Relaxed structures: R-3m PdCoO2(01-15) on Fd-3m LaRu2(111)

4 cells of PdCoO2(01-15) on 3 of LaRu2(111), with [2-1-10] along [10-1]; the film is strained by −2.0% and −3.9% in the plane and +2.8% along its normal. The learned potential PET-MAD placed the film on the substrate, for up to three pairs of terminations. DFT then relaxed up to 6 Å on each side of the interface, with the rest of the substrate held and the rest of the film rigid, and the same atoms of each slab alone.

The interface (24 Co, 18 La, 48 O, 24 Pd and 36 Ru atoms), relaxed in r2SCAN+rVV10:
150
Lattice="5.4147 0 0 -2.7073 14.0677 0 0 0 38.4" pbc="T T F"
La 2.712 1.558 6.525
La 0.004 6.247 6.525
La 2.712 10.936 6.525
Ru 0.021 3.115 6.552
Ru 2.729 7.804 6.552
Ru 0.021 12.493 6.552
Ru -0.003 1.444 8.299
Ru 1.453 3.965 8.306
Ru 3.977 3.952 8.306
Ru 2.704 6.133 8.299
Ru 1.27 8.641 8.306
Ru -1.254 8.654 8.306
Ru -0.003 10.822 8.299
Ru -1.438 13.33 8.306
Ru 1.453 13.343 8.306
La 2.705 1.56 9.982
La -0.002 6.25 9.982
La 2.705 10.939 9.982
Ru 2.708 4.682 10.677
Ru 0 9.372 10.677
Ru 2.708 14.061 10.677
La -0.001 3.12 11.07
La 2.706 7.81 11.07
La -0.001 12.499 11.07
Ru 1.354 0.781 12.794
Ru 4.061 0.781 12.794
Ru 2.707 3.126 12.794
Ru 1.354 5.471 12.794
Ru 4.061 5.471 12.794
Ru 0 7.815 12.794
Ru -1.354 10.16 12.794
Ru 1.354 10.16 12.794
Ru 2.707 12.505 12.794
La 2.708 7.844 14.438
La 0.01 12.501 14.389
La 0.038 3.123 14.473
Ru 0.034 6.196 14.758
Ru 2.817 1.658 14.971
Ru 2.657 10.888 15.031
La -2.656 13.998 15.598
La -0.051 9.39 15.738
La 2.615 4.838 16.031
Ru -0.301 6.66 16.977
Ru 3.75 2.313 17.139
Ru 1.322 2.329 17.333
Ru 2.609 9.825 17.303
Ru -1.353 11.758 17.341
Ru 1.115 11.778 17.345
Ru -0.006 14.046 17.275
Ru 2.85 7.574 17.481
Ru -0.142 4.1 17.685
Pd 1.307 6.047 18.945
La 5.308 0.258 19.013
Pd 4.012 5.874 19.18
Pd 2.582 11.25 19.582
Pd -0.13 12.329 19.562
La -0.193 8.974 19.73
La 2.458 3.493 20.29
O 1.148 7.632 21.188
O 3.904 7.632 21.213
O 5.27 0.544 21.271
O 2.56 0.55 21.275
Co -0.183 6.302 21.408
Co 2.526 6.375 21.38
Co -1.475 13.332 21.518
Co 1.186 13.337 21.519
O 1.197 5.017 21.593
O 3.849 5.013 21.597
O 2.56 12.057 21.639
O -0.145 12.065 21.676
Pd -0.155 2.113 22.517
Pd -1.525 9.149 22.538
Pd 1.186 9.148 22.526
Pd 2.553 2.04 22.61
O -0.167 6.256 23.335
O 2.535 6.263 23.34
O -1.518 13.275 23.42
O 1.21 13.274 23.419
Co 1.187 4.995 23.517
Co 3.888 4.996 23.517
Co -0.154 12.009 23.579
Co 2.553 12.001 23.556
O -0.168 3.721 23.702
O 2.54 3.718 23.727
O -1.511 10.738 23.733
O 1.199 10.735 23.731
Pd 1.185 0.779 24.622
Pd 3.913 0.778 24.622
Pd -0.165 7.812 24.574
Pd 2.541 7.804 24.587
O 1.187 4.914 25.429
O 3.899 4.915 25.431
O -0.159 11.927 25.464
O 2.547 11.929 25.457
Co -0.164 3.643 25.604
Co 2.543 3.647 25.611
Co -1.514 10.659 25.622
Co 1.195 10.657 25.621
O 1.19 2.375 25.792
O 3.898 2.375 25.792
O -0.161 9.388 25.787
O 2.547 9.389 25.789
Pd 1.193 6.483 26.652
Pd 3.9 6.483 26.652
Pd -0.161 13.517 26.652
Pd 2.546 13.517 26.652
O -0.161 3.554 27.508
O 2.546 3.554 27.508
O -1.515 10.588 27.508
O 1.193 10.588 27.508
Co 1.19 2.286 27.689
Co 3.898 2.286 27.689
Co -0.163 9.32 27.689
Co 2.544 9.32 27.689
O -0.162 1.025 27.852
O 2.545 1.025 27.852
O -1.516 8.059 27.852
O 1.191 8.059 27.852
Pd -0.162 5.13 28.701
Pd 2.545 5.13 28.701
Pd -1.516 12.163 28.701
Pd 1.191 12.163 28.701
O 1.191 2.207 29.589
O 3.898 2.207 29.589
O -0.163 9.241 29.589
O 2.544 9.241 29.589
Co -0.165 0.94 29.767
Co 2.543 0.94 29.767
Co -1.518 7.974 29.767
Co 1.189 7.974 29.767
O -0.163 6.716 29.894
O 2.545 6.716 29.894
O -1.516 13.75 29.894
O 1.191 13.75 29.894
Pd 1.189 3.84 30.743
Pd 3.896 3.84 30.743
Pd -0.164 10.874 30.743
Pd 2.543 10.874 30.743
O 2.542 0.792 31.639
O 5.249 0.792 31.639
O 1.188 7.825 31.639
O 3.896 7.825 31.639
Co -0.167 6.556 31.718
Co 2.54 6.556 31.718
Co -1.521 13.59 31.718
Co 1.187 13.59 31.718
O 1.188 5.361 31.975
O 3.896 5.361 31.975
O -0.165 12.395 31.975
O 2.542 12.395 31.975

The strained slab of R-3m PdCoO2(01-15) alone (24 Co, 48 O and 24 Pd atoms), relaxed in r2SCAN+rVV10:
96
Lattice="5.4147 0 0 -2.7073 14.0677 0 0 0 25.6" pbc="T T F"
Pd -1.426 8.358 6.584
Pd 1.281 8.358 6.584
Pd -0.074 10.45 7.622
Pd 2.634 10.45 7.622
O -0.074 0.61 8.388
O 2.633 0.611 8.388
O -1.428 7.567 8.429
O 1.279 7.567 8.429
Co -0.075 6.313 8.596
Co 2.633 6.313 8.596
Co -1.428 13.495 8.601
Co 1.28 13.495 8.601
O 1.279 5.063 8.711
O 3.986 5.063 8.711
O -0.074 12.182 8.696
O 2.633 12.182 8.696
Pd -0.074 2.132 9.615
Pd 2.633 2.132 9.615
Pd -1.428 9.152 9.642
Pd 1.279 9.152 9.642
O -1.428 13.309 10.448
O 1.28 13.309 10.448
O -0.074 6.261 10.451
O 2.633 6.26 10.451
Co 1.279 4.997 10.604
Co 3.987 4.997 10.604
Co -0.074 12.047 10.597
Co 2.633 12.046 10.597
O -0.075 3.736 10.789
O 2.633 3.736 10.789
O -1.427 10.777 10.78
O 1.279 10.777 10.78
Pd 1.279 0.821 11.648
Pd 3.987 0.821 11.648
Pd -0.074 7.841 11.654
Pd 2.633 7.841 11.654
O 1.28 4.924 12.514
O 3.987 4.924 12.514
O -0.074 11.959 12.505
O 2.634 11.959 12.505
Co -0.074 3.66 12.676
Co 2.633 3.659 12.676
Co -1.428 10.691 12.675
Co 1.28 10.692 12.675
O 1.279 2.39 12.847
O 3.987 2.39 12.847
O -0.074 9.421 12.848
O 2.633 9.421 12.848
Pd 1.28 6.504 13.713
Pd 3.988 6.504 13.713
Pd -0.073 13.538 13.713
Pd 2.634 13.538 13.713
O -0.074 3.576 14.568
O 2.634 3.576 14.568
O -1.427 10.61 14.568
O 1.28 10.61 14.568
Co 1.278 2.307 14.75
Co 3.985 2.307 14.75
Co -0.076 9.341 14.75
Co 2.632 9.341 14.75
O -0.075 1.046 14.912
O 2.633 1.046 14.912
O -1.428 8.08 14.912
O 1.279 8.08 14.912
Pd -0.075 5.151 15.762
Pd 2.633 5.151 15.762
Pd -1.428 12.185 15.762
Pd 1.279 12.185 15.762
O 1.278 2.228 16.649
O 3.986 2.228 16.649
O -0.075 9.262 16.649
O 2.632 9.262 16.649
Co -0.077 0.961 16.827
Co 2.631 0.961 16.827
Co -1.431 7.995 16.827
Co 1.277 7.995 16.827
O -0.075 6.737 16.954
O 2.632 6.737 16.954
O -1.429 13.771 16.954
O 1.279 13.771 16.954
Pd 1.277 3.861 17.803
Pd 3.984 3.861 17.803
Pd -0.077 10.895 17.803
Pd 2.631 10.895 17.803
O -0.078 0.813 18.699
O 2.63 0.813 18.699
O -1.431 7.847 18.699
O 1.276 7.847 18.699
Co -0.079 6.577 18.778
Co 2.628 6.577 18.778
Co -1.433 13.611 18.778
Co 1.274 13.611 18.778
O 1.276 5.382 19.035
O 3.983 5.382 19.035
O -0.078 12.416 19.035
O 2.63 12.416 19.035

The interface (24 Co, 18 La, 48 O, 24 Pd and 36 Ru atoms), relaxed in r2SCAN+rVV10:
150
Lattice="5.4147 0 0 -2.7073 14.0677 0 0 0 38.4" pbc="T T F"
La 2.704 4.685 6.521
La -0.004 9.374 6.521
La 2.704 14.064 6.521
Ru 2.702 0.001 8.033
Ru 1.372 2.322 8.03
Ru 4.055 2.333 8.033
Ru -0.005 4.69 8.033
Ru -1.336 7.011 8.03
Ru 1.348 7.022 8.033
Ru 2.702 9.38 8.033
Ru -1.36 11.712 8.033
Ru 1.372 11.701 8.03
La 2.695 4.685 9.775
La -0.012 9.374 9.775
La 2.695 14.063 9.775
Ru -0.011 3.122 10.217
Ru 2.696 7.812 10.217
Ru -0.011 12.501 10.217
La 2.7 1.561 10.854
La -0.007 6.25 10.854
La 2.7 10.939 10.854
Ru 0 1.563 12.491
Ru 1.354 3.908 12.491
Ru 4.061 3.908 12.491
Ru 2.707 6.252 12.491
Ru -1.354 8.597 12.491
Ru 1.354 8.597 12.491
Ru 0 10.941 12.491
Ru -1.354 13.286 12.491
Ru 1.354 13.286 12.491
La 2.821 1.496 14.084
La -0.026 6.275 14.098
La 2.753 10.959 14.231
Ru 2.688 4.636 14.504
Ru -0.024 9.346 14.501
Ru -2.566 13.977 14.697
La 0.052 2.912 15.376
La 2.533 7.807 15.526
La 0.107 12.418 15.479
Ru 3.94 5.012 16.465
Ru 1.481 0.619 16.641
Ru 1.34 5.301 16.767
Ru -0.33 8.781 16.843
Ru 3.999 0.688 17.176
Ru 2.694 3.018 17.165
Ru -1.675 10.682 17.186
Ru 2.602 12.825 17.383
Ru 1.248 10.407 17.471
Ru -0.31 6.678 17.753
Pd 0.546 1.279 18.946
Pd 3.225 5.122 19.01
Ru 3.094 1.783 19.133
La 0.488 4.091 19.323
La 2.221 7.807 19.432
Ru 2.087 11.071 19.452
La -0.53 12.704 19.67
Pd -0.444 6.803 20.314
Pd 2.092 13.533 20.409
O 2.211 3.619 21.066
O -1.834 10.871 21.098
O 0.835 10.857 21.126
O -0.472 3.588 21.314
Co -0.505 9.551 21.321
Co 0.898 2.271 21.394
Co 3.59 2.361 21.354
Co 2.209 9.648 21.429
O 2.258 1.018 21.549
O 0.872 8.274 21.5
O 3.523 8.29 21.504
O 4.92 1.099 21.66
Pd 2.213 5.223 22.337
Pd -0.496 5.193 22.486
Pd -1.859 12.335 22.466
Pd 0.849 12.33 22.484
O 0.881 2.342 23.323
O 3.556 2.347 23.332
O -0.502 9.42 23.255
O 2.204 9.393 23.344
Co 0.855 8.138 23.43
Co 3.556 8.14 23.429
Co 2.224 1.079 23.474
Co 4.923 1.099 23.515
O 2.208 6.846 23.584
O -0.502 6.857 23.594
O -1.85 13.894 23.677
O 0.868 13.893 23.684
Pd 0.872 3.926 24.509
Pd 3.557 3.921 24.52
Pd -0.5 10.974 24.489
Pd 2.208 10.952 24.551
O 0.853 8.049 25.332
O 3.565 8.049 25.333
O 2.212 1.013 25.381
O 4.921 1.011 25.4
Co -0.499 6.78 25.51
Co 2.209 6.779 25.508
Co -1.848 13.814 25.55
Co 0.858 13.814 25.553
O 0.856 5.514 25.697
O 3.562 5.516 25.699
O -0.496 12.542 25.707
O 2.212 12.547 25.717
Pd -0.496 2.595 26.568
Pd 2.211 2.595 26.568
Pd -1.85 9.628 26.568
Pd 0.857 9.628 26.568
O -0.497 6.7 27.424
O 2.211 6.7 27.424
O -1.85 13.734 27.424
O 0.857 13.734 27.424
Co 0.855 5.431 27.605
Co 3.562 5.431 27.605
Co -0.499 12.465 27.605
Co 2.209 12.465 27.605
O -0.498 4.17 27.768
O 2.21 4.17 27.768
O -1.851 11.204 27.768
O 0.856 11.204 27.768
Pd 0.856 1.241 28.617
Pd 3.563 1.241 28.617
Pd -0.498 8.275 28.617
Pd 2.209 8.275 28.617
O 0.855 5.353 29.504
O 3.563 5.353 29.504
O -0.498 12.387 29.504
O 2.209 12.387 29.504
Co -0.5 4.086 29.683
Co 2.207 4.086 29.683
Co -1.854 11.12 29.683
Co 0.854 11.12 29.683
O 0.855 2.828 29.81
O 3.563 2.828 29.81
O -0.498 9.862 29.81
O 2.209 9.862 29.81
Pd 0.854 6.985 30.658
Pd 3.561 6.985 30.658
Pd -0.5 14.019 30.658
Pd 2.207 14.019 30.658
Co 0.851 2.668 31.634
Co 3.558 2.668 31.634
O -0.501 3.937 31.555
O 2.207 3.937 31.555
Co -0.503 9.702 31.634
Co 2.205 9.702 31.634
O -1.855 10.971 31.555
O 0.853 10.971 31.555
O 2.206 1.472 31.891
O 4.914 1.472 31.891
O 0.853 8.506 31.891
O 3.56 8.506 31.891

The slab of Fd-3m LaRu2(111) alone (18 La and 36 Ru atoms), relaxed in r2SCAN+rVV10:
54
Lattice="5.4147 0 0 -2.7073 14.0677 0 0 0 25.6" pbc="T T F"
La 2.704 4.685 6.577
La -0.004 9.374 6.577
La 2.704 14.064 6.577
Ru 2.702 0.001 8.089
Ru 1.372 2.322 8.086
Ru 4.055 2.333 8.089
Ru -0.005 4.69 8.089
Ru -1.336 7.011 8.086
Ru 1.348 7.022 8.089
Ru 2.702 9.38 8.089
Ru -1.36 11.712 8.089
Ru 1.372 11.701 8.086
La 2.695 4.685 9.831
La -0.012 9.374 9.831
La 2.695 14.063 9.831
Ru -0.011 3.122 10.273
Ru 2.696 7.812 10.273
Ru -0.011 12.501 10.273
La 2.7 1.561 10.91
La -0.007 6.25 10.91
La 2.7 10.939 10.91
Ru 0 1.563 12.547
Ru 1.354 3.908 12.547
Ru 4.061 3.908 12.547
Ru 2.707 6.252 12.547
Ru -1.354 8.597 12.547
Ru 1.354 8.597 12.547
Ru 0 10.941 12.547
Ru -1.354 13.286 12.547
Ru 1.354 13.286 12.547
La 2.706 1.55 14.242
La 0.003 6.242 14.242
La 2.709 10.931 14.243
Ru 2.714 4.664 14.652
Ru 0.006 9.361 14.656
Ru 2.696 14.042 14.659
La 0.009 3.111 15.325
La 2.71 7.808 15.324
La -0.002 12.497 15.328
Ru 1.266 0.714 17.071
Ru 4.189 0.71 17.066
Ru 2.719 3.243 17.064
Ru 1.47 5.397 17.064
Ru 3.959 5.4 17.064
Ru 0.01 7.934 17.069
Ru -1.234 10.086 17.068
Ru 1.257 10.091 17.07
Ru 2.725 12.624 17.07
Ru 2.74 1.562 18.787
La 0.002 3.103 18.786
Ru 0.007 6.236 18.777
La 2.722 7.812 18.782
Ru 2.724 10.933 18.784
La 0.025 12.507 18.785

The interface (24 Co, 18 La, 48 O, 24 Pd and 36 Ru atoms), relaxed in r2SCAN+rVV10:
150
Lattice="5.4147 0 0 -2.7073 14.0677 0 0 0 38.4" pbc="T T F"
La 2.704 4.685 6.565
La -0.004 9.374 6.565
La 2.704 14.064 6.565
Ru 2.702 0.001 8.076
Ru 1.372 2.322 8.073
Ru 4.055 2.333 8.076
Ru -0.005 4.69 8.076
Ru -1.336 7.011 8.073
Ru 1.348 7.022 8.076
Ru 2.702 9.38 8.076
Ru -1.36 11.712 8.076
Ru 1.372 11.701 8.073
La 2.695 4.685 9.818
La -0.012 9.374 9.818
La 2.695 14.063 9.818
Ru -0.011 3.122 10.26
Ru 2.696 7.812 10.26
Ru -0.011 12.501 10.26
La 2.7 1.561 10.897
La -0.007 6.25 10.897
La 2.7 10.939 10.897
Ru 0 1.563 12.535
Ru 1.354 3.908 12.535
Ru 4.061 3.908 12.535
Ru 2.707 6.252 12.535
Ru -1.354 8.597 12.535
Ru 1.354 8.597 12.535
Ru 0 10.941 12.535
Ru -1.354 13.286 12.535
Ru 1.354 13.286 12.535
La 2.704 10.875 14.126
La 2.634 1.581 14.22
La -0.011 6.183 14.281
Ru 2.6 4.592 14.624
Ru 2.655 14.021 14.62
Ru -0.003 9.294 14.656
La -0.018 12.411 15.174
La 2.728 7.743 15.329
La -0.166 3.084 15.678
Ru 2.704 12.752 16.832
Ru 1.42 0.767 16.905
Ru -1.352 9.905 16.905
Ru 1.461 9.9 16.88
Ru 3.957 0.753 16.974
Ru 3.994 5.584 17.026
Ru 2.504 3.244 17.106
Ru 1.601 5.391 17.062
Ru 0.063 7.95 17.191
La 0.032 12.444 18.439
Ru 2.738 11.176 18.612
Ru 0.058 5.993 18.831
Ru 2.807 1.9 19.013
La 2.801 7.879 19.236
La 0.089 0.844 19.551
O 1.348 5.11 20.34
O 4.135 5.113 20.338
Co 2.744 3.881 20.536
O 2.725 11.988 20.497
Co 0.035 3.86 20.603
O 0.02 11.975 20.606
O 1.421 2.522 20.711
O 4.067 2.515 20.698
Co -1.331 10.708 20.705
Co 1.371 10.705 20.703
O 0.016 9.438 20.855
O 2.726 9.43 20.916
Pd 1.374 6.584 21.694
Pd 4.092 6.577 21.704
Pd 0.019 13.61 21.738
Pd 2.724 13.512 21.853
O 0.024 3.681 22.505
O 2.732 3.719 22.514
O -1.336 10.676 22.642
O 1.371 10.675 22.64
Co 1.388 2.438 22.687
Co 4.075 2.436 22.685
Co 0.018 9.417 22.752
Co 2.725 9.418 22.795
O 0.022 1.157 22.907
O 2.73 1.167 22.888
O -1.334 8.146 22.941
O 1.371 8.146 22.939
Pd 0.022 5.229 23.771
Pd 2.729 5.238 23.779
Pd -1.323 12.252 23.836
Pd 1.36 12.251 23.837
O 1.375 2.348 24.602
O 4.08 2.348 24.601
O 0.019 9.344 24.664
O 2.726 9.341 24.674
Co 0.02 1.079 24.8
Co 2.728 1.074 24.795
Co -1.332 8.076 24.826
Co 1.37 8.076 24.825
O 0.018 6.8 24.993
O 2.726 6.809 24.995
O -1.333 13.871 24.99
O 1.373 13.871 24.99
Pd 1.374 3.899 25.85
Pd 4.081 3.899 25.85
Pd 0.02 10.933 25.85
Pd 2.728 10.933 25.85
O 0.02 0.973 26.711
O 2.727 0.973 26.711
O -1.334 8.007 26.711
O 1.373 8.007 26.711
Co 0.018 6.737 26.885
Co 2.725 6.737 26.885
Co -1.336 13.771 26.885
Co 1.371 13.771 26.885
O 1.372 5.468 27.066
O 4.08 5.468 27.066
O 0.019 12.502 27.066
O 2.726 12.502 27.066
Pd 0.019 2.553 27.902
Pd 2.727 2.553 27.902
Pd -1.334 9.587 27.902
Pd 1.373 9.587 27.902
O 0.018 6.657 28.775
O 2.725 6.657 28.775
O -1.336 13.691 28.775
O 1.372 13.691 28.775
Co 1.37 5.388 28.966
Co 4.078 5.388 28.966
Co 0.017 12.422 28.966
Co 2.724 12.422 28.966
O 0.018 4.118 29.132
O 2.725 4.118 29.132
O -1.336 11.152 29.132
O 1.371 11.152 29.132
Pd 1.37 1.259 29.926
Pd 4.077 1.259 29.926
Pd 0.016 8.293 29.926
Pd 2.723 8.293 29.926
O 1.369 5.247 30.875
O 4.077 5.247 30.875
O 0.016 12.281 30.875
O 2.723 12.281 30.875
Co 0.015 3.943 30.99
Co 2.722 3.943 30.99
Co -1.339 10.977 30.99
Co 1.368 10.977 30.99
O 1.369 2.745 31.234
O 4.077 2.745 31.234
O 0.016 9.779 31.234
O 2.723 9.779 31.234
Pd -1.336 7.006 31.874
Pd 1.372 7.006 31.874
Pd -2.689 14.04 31.874
Pd 0.018 14.04 31.874

The strained slab of R-3m PdCoO2(01-15) alone (24 Co, 48 O and 24 Pd atoms), relaxed in r2SCAN+rVV10:
96
Lattice="5.4147 0 0 -2.7073 14.0677 0 0 0 25.6" pbc="T T F"
O 1.36 4.965 7.152
O 4.067 4.965 7.152
O 0.007 11.999 7.152
O 2.714 11.999 7.152
Co 0.007 3.765 7.377
Co 2.714 3.765 7.377
Co -1.347 10.799 7.377
Co 1.361 10.799 7.377
O 1.36 2.484 7.468
O 4.068 2.484 7.468
O 0.007 9.518 7.468
O 2.714 9.518 7.468
Pd 1.36 6.502 8.357
Pd 4.068 6.502 8.357
Pd 0.007 13.535 8.357
Pd 2.714 13.535 8.357
O 0.007 3.632 9.208
O 2.714 3.632 9.208
O -1.347 10.666 9.208
O 1.361 10.666 9.208
Co 1.361 2.368 9.338
Co 4.068 2.368 9.338
Co 0.007 9.402 9.338
Co 2.714 9.402 9.338
O 0.007 1.098 9.521
O 2.714 1.098 9.521
O -1.347 8.132 9.521
O 1.361 8.132 9.521
Pd 0.008 5.209 10.393
Pd 2.715 5.209 10.393
Pd -1.346 12.243 10.393
Pd 1.361 12.243 10.393
O 1.361 2.286 11.254
O 4.069 2.286 11.254
O 0.008 9.32 11.254
O 2.715 9.32 11.254
Co 0.008 1.025 11.41
Co 2.715 1.025 11.41
Co -1.346 8.059 11.41
Co 1.361 8.059 11.41
O 0.008 6.785 11.588
O 2.715 6.785 11.588
O -1.346 13.819 11.588
O 1.361 13.819 11.588
Pd 1.363 3.861 12.45
Pd 4.07 3.861 12.45
Pd 0.009 10.894 12.45
Pd 2.717 10.894 12.45
O 0.009 0.935 13.311
O 2.716 0.935 13.311
O -1.345 7.968 13.311
O 1.362 7.968 13.311
Co 0.007 6.699 13.485
Co 2.714 6.699 13.485
Co -1.347 13.732 13.485
Co 1.36 13.732 13.485
O 1.361 5.43 13.666
O 4.069 5.43 13.666
O 0.008 12.464 13.666
O 2.715 12.464 13.666
Pd 0.008 2.515 14.502
Pd 2.716 2.515 14.502
Pd -1.345 9.549 14.502
Pd 1.362 9.549 14.502
O 0.007 6.619 15.375
O 2.714 6.619 15.375
O -1.347 13.653 15.375
O 1.361 13.653 15.375
Co 1.359 5.35 15.566
Co 4.066 5.35 15.566
Co 0.005 12.384 15.566
Co 2.713 12.384 15.566
O 0.007 4.08 15.732
O 2.714 4.08 15.732
O -1.347 11.114 15.732
O 1.36 11.114 15.732
Pd 1.359 1.221 16.525
Pd 4.066 1.221 16.525
Pd 0.005 8.255 16.525
Pd 2.712 8.255 16.525
O 1.358 5.209 17.475
O 4.066 5.209 17.475
O 0.005 12.243 17.475
O 2.712 12.243 17.475
Co 0.004 3.905 17.59
Co 2.711 3.905 17.59
Co -1.35 10.938 17.59
Co 1.357 10.938 17.59
O 1.358 2.707 17.834
O 4.066 2.707 17.834
O 0.005 9.741 17.834
O 2.712 9.741 17.834
Pd 1.361 6.968 18.474
Pd 4.068 6.968 18.474
Pd 0.007 14.002 18.474
Pd 2.714 14.002 18.474
